Relaxed point defects in CdSiP2 (I-42d)

Each is one defect in a periodic cell, named by the atoms that it adds and removes. Nearby atoms may have rearranged, and its site needn't be the most stable one. Unless it was free, the lattice is the bulk crystal's, which may come from another functional.

One P vacancy (Cd12P23Si12, charge +2, atomic moments summing to 0.4 μB), loosely relaxed in r2SCAN:
47
Lattice="2.8474 -8.5422 -5.2398 2.8474 8.5422 -5.2398 8.5422 -2.8474 5.2398" pbc="T T T"
Cd 5.733 -2.87 -7.902
Si 8.598 -0.174 -7.695
Cd 5.496 2.996 -7.676
P 4.206 -4.505 -6.583
P 4.311 1.098 -6.579
P 7.098 -1.243 -6.486
Si 5.794 -5.482 -5.441
Cd 8.616 -2.905 -5.189
Si 5.713 -0.01 -5.21
Cd 8.56 2.839 -5.21
Si 5.699 5.683 -5.231
P 4.547 4.242 -3.956
P 6.822 -4.298 -3.905
P 12.525 -4.331 -3.886
P 4.517 -1.404 -3.93
P 10.262 -1.412 -3.927
P 6.876 1.412 -3.925
Cd 8.549 -5.731 -2.631
Si 11.38 -2.863 -2.631
Si 5.676 -2.82 -2.639
Cd 2.838 0.028 -2.638
Cd 8.562 -0.001 -2.611
Si 5.723 2.847 -2.644
P 9.991 -9.66 -1.291
P 7.113 -7.399 -1.295
P 4.3 -4.011 -1.304
P 9.935 -3.995 -1.343
P 1.455 -1.664 -1.299
P 7.108 -1.683 -1.329
P 4.269 1.706 -1.335
P 9.995 1.693 -1.316
P 7.142 4.003 -1.329
Cd 11.182 5.546 -0.151
Si 8.562 -8.524 0.025
Cd 11.383 -5.624 -0.02
Si 8.525 -2.841 -0.024
Cd 5.694 0.009 -0.024
Cd 11.404 -0.03 -0.031
Si 8.542 2.816 -0.022
P 9.712 -7.054 1.282
P 7.374 -4.245 1.307
P 3.993 -1.392 1.291
P 9.707 -1.429 1.276
P 7.368 1.408 1.28
Si 8.539 -5.656 2.618
Cd 5.704 -2.812 2.61
Si 8.542 -0.016 2.558
